Relaxed structures from a DFT study of atomic Cl adsorbed on Si-terminated CoSi2(111) precovered with 16.1 Si per nm²

They can include metastable forms and reference structures, such as a clean host or a free molecule. Learned potentials proposed many of the starting structures, and made any amorphous part.

A slab (ClCo36Si90), relaxed in rev-vdW-DF2 with the first 54 atoms held:
127
Lattice="11.3475 0 0 -5.6737 9.8272 0 0 0 27.5" pbc="T T F"
Si 0 2.184 6
Si 3.783 2.184 6
Si 7.565 2.184 6
Si -1.891 5.46 6
Si 1.891 5.46 6
Si 5.674 5.46 6
Si -3.782 8.735 6
Si 0 8.735 6
Si 3.783 8.735 6
Co 1.891 1.092 6.772
Co 5.674 1.092 6.772
Co 9.456 1.092 6.772
Co 0 4.368 6.772
Co 3.783 4.368 6.772
Co 7.565 4.368 6.772
Co -1.891 7.643 6.772
Co 1.891 7.643 6.772
Co 5.674 7.643 6.772
Si 0 0 7.544
Si 3.783 0 7.544
Si 7.565 0 7.544
Si -1.891 3.276 7.544
Si 1.891 3.276 7.544
Si 5.674 3.276 7.544
Si -3.783 6.552 7.544
Si 0 6.552 7.544
Si 3.783 6.552 7.544
Si 1.891 1.092 9.088
Si 5.674 1.092 9.088
Si 9.456 1.092 9.088
Si 0 4.368 9.088
Si 3.783 4.368 9.088
Si 7.565 4.368 9.088
Si -1.891 7.643 9.088
Si 1.891 7.643 9.088
Si 5.674 7.643 9.088
Co 0 0 9.861
Co 3.783 0 9.861
Co 7.565 0 9.861
Co -1.891 3.276 9.861
Co 1.891 3.276 9.861
Co 5.674 3.276 9.861
Co -3.783 6.552 9.861
Co 0 6.552 9.861
Co 3.783 6.552 9.861
Si 0 2.184 10.633
Si 3.783 2.184 10.633
Si 7.565 2.184 10.633
Si -1.891 5.46 10.633
Si 1.891 5.46 10.633
Si 5.674 5.46 10.633
Si -3.782 8.735 10.633
Si 0 8.735 10.633
Si 3.783 8.735 10.633
Si -1.86 3.258 12.186
Si 1.922 3.258 12.182
Si 5.706 3.258 12.183
Si -3.751 6.532 12.183
Si 0.032 6.532 12.184
Si 3.813 6.533 12.18
Si -5.643 9.809 12.182
Si -1.858 9.808 12.185
Si 1.924 9.809 12.184
Co 3.81 2.167 12.944
Co 1.918 5.443 12.948
Co 5.702 5.443 12.947
Co -3.754 8.719 12.944
Co 0.028 8.719 12.946
Co 3.81 8.72 12.948
Co 0.027 2.168 12.95
Co 7.59 2.167 12.951
Co -1.864 5.446 12.951
Si 1.908 1.082 13.71
Si 5.699 1.081 13.713
Si 9.477 1.079 13.712
Si 0.022 4.356 13.712
Si 3.805 4.361 13.705
Si 7.586 4.355 13.713
Si -1.87 7.627 13.713
Si 1.918 7.628 13.706
Si 5.691 7.628 13.705
Si 3.808 2.202 15.23
Si 1.915 5.446 15.25
Si 5.697 5.446 15.249
Si -3.785 8.704 15.23
Si 0.05 8.706 15.233
Si 3.806 8.721 15.25
Si 0.02 2.172 15.252
Si 7.59 2.171 15.254
Si -1.868 5.444 15.254
Co 1.915 1.078 16.065
Co 5.693 1.077 16.073
Co 9.477 1.078 16.055
Co 0.023 4.356 16.055
Co 3.805 4.356 16.054
Co 7.585 4.356 16.055
Co -1.869 7.635 16.073
Co 1.915 7.629 16.054
Co 5.695 7.629 16.054
Si -1.874 9.817 16.519
Si -1.872 3.265 16.781
Si 1.911 3.269 16.784
Si 5.693 3.269 16.788
Si -3.768 6.538 16.788
Si 0.024 6.538 16.788
Si 3.803 6.54 16.78
Si -5.658 9.813 16.784
Si 1.914 9.813 16.788
Si 1.903 1.084 18.392
Si 5.718 1.089 18.399
Si 9.481 1.079 18.381
Si 0.023 4.351 18.381
Si 3.807 4.357 18.377
Si 7.589 4.353 18.382
Si -1.867 7.605 18.4
Si 1.919 7.627 18.377
Si 5.694 7.626 18.377
Si -1.863 9.81 19.313
Si -1.868 3.261 19.421
Si 1.914 3.273 19.417
Si 5.699 3.276 19.422
Si 0.036 6.525 19.421
Si 3.806 6.537 19.421
Si 7.576 6.527 19.423
Si -5.662 9.807 19.417
Si 1.931 9.808 19.421
Cl -1.87 9.815 21.395
